Relaxed surfaces of MoGe2 (I4/mmm)

Miller indices refer to the conventional cell with roughly a = 3.3 Å, c = 8.2 Å. A slab's termination, or an adsorbate's site, needn't be the most stable one. Unless it was free, the lattice is the bulk crystal's, which may come from another functional.

A (001) slab with H added as an adsorbate (Ge24HMo12), relaxed in r2SCAN with the first 20 atoms held:
37
Lattice="6.6378 0 0 0 6.6378 0 0 0 25.4207" pbc="T T F"
Ge 0 0 6.059
Ge 3.319 0 6.059
Ge 0 3.319 6.059
Ge 3.319 3.319 6.059
Mo 1.659 1.659 7.401
Mo 4.978 1.659 7.401
Mo 1.659 4.978 7.401
Mo 4.978 4.978 7.401
Ge 0 0 8.681
Ge 3.319 0 8.681
Ge 0 3.319 8.681
Ge 3.319 3.319 8.681
Ge 1.659 1.659 10.127
Ge 4.978 1.659 10.127
Ge 1.659 4.978 10.127
Ge 4.978 4.978 10.127
Mo 0 0 11.46
Mo 3.319 0 11.46
Mo 0 3.319 11.46
Mo 3.319 3.319 11.46
Ge 1.658 1.658 12.791
Ge 4.98 1.658 12.791
Ge 1.658 4.98 12.791
Ge 4.98 4.98 12.791
Ge 0 0 14.2
Ge 3.319 3.319 14.227
Ge 3.319 0 14.266
Ge 0 3.319 14.266
Mo 1.649 1.649 15.523
Mo 4.989 1.649 15.523
Mo 1.649 4.989 15.523
Mo 4.989 4.989 15.523
Ge 3.319 3.319 16.81
Ge 0 0 16.879
Ge 3.319 0 16.924
Ge 0 3.319 16.924
H 0 0 18.422

A (001) slab with H added as an adsorbate (Ge24HMo12), relaxed in r2SCAN with the first 20 atoms held:
37
Lattice="6.6378 0 0 0 6.6378 0 0 0 25.4207" pbc="T T F"
Ge 0 0 6.059
Ge 3.319 0 6.059
Ge 0 3.319 6.059
Ge 3.319 3.319 6.059
Mo 1.659 1.659 7.401
Mo 4.978 1.659 7.401
Mo 1.659 4.978 7.401
Mo 4.978 4.978 7.401
Ge 0 0 8.681
Ge 3.319 0 8.681
Ge 0 3.319 8.681
Ge 3.319 3.319 8.681
Ge 1.659 1.659 10.127
Ge 4.978 1.659 10.127
Ge 1.659 4.978 10.127
Ge 4.978 4.978 10.127
Mo 0 0 11.46
Mo 3.319 0 11.46
Mo 0 3.319 11.46
Mo 3.319 3.319 11.46
Ge 1.659 1.659 12.772
Ge 4.978 1.659 12.797
Ge 1.659 4.978 12.797
Ge 4.978 4.978 12.801
Ge 0.009 0.009 14.254
Ge 3.31 0.009 14.254
Ge 0.009 3.31 14.254
Ge 3.31 3.31 14.254
Mo 4.978 4.978 15.443
Mo 1.659 1.659 15.539
Mo 4.978 1.659 15.618
Mo 1.659 4.978 15.618
Ge 3.326 3.326 16.883
Ge 6.631 3.326 16.883
Ge 3.326 6.631 16.883
Ge 6.631 6.631 16.883
H 1.659 1.659 17.277

A (001) slab with S added as an adsorbate (Ge24Mo12S), relaxed in r2SCAN with the first 20 atoms held:
37
Lattice="6.6378 0 0 0 6.6378 0 0 0 25.4207" pbc="T T F"
Ge 0 0 6.059
Ge 3.319 0 6.059
Ge 0 3.319 6.059
Ge 3.319 3.319 6.059
Mo 1.659 1.659 7.401
Mo 4.978 1.659 7.401
Mo 1.659 4.978 7.401
Mo 4.978 4.978 7.401
Ge 0 0 8.681
Ge 3.319 0 8.681
Ge 0 3.319 8.681
Ge 3.319 3.319 8.681
Ge 1.659 1.659 10.127
Ge 4.978 1.659 10.127
Ge 1.659 4.978 10.127
Ge 4.978 4.978 10.127
Mo 0 0 11.46
Mo 3.319 0 11.46
Mo 0 3.319 11.46
Mo 3.319 3.319 11.46
Ge 1.659 1.659 12.779
Ge 4.978 1.66 12.805
Ge 1.659 4.979 12.805
Ge 4.977 4.978 12.802
Ge 3.326 3.326 14.259
Ge 6.628 3.329 14.258
Ge 3.327 6.631 14.259
Ge 6.627 6.628 14.259
Mo 4.975 4.978 15.424
Mo 1.658 1.659 15.491
Mo 4.976 1.66 15.643
Mo 1.659 4.979 15.643
Ge 0.044 0.047 16.922
Ge 3.267 0.049 16.924
Ge 0.043 3.273 16.921
Ge 3.267 3.271 16.925
S 1.654 1.66 18.034
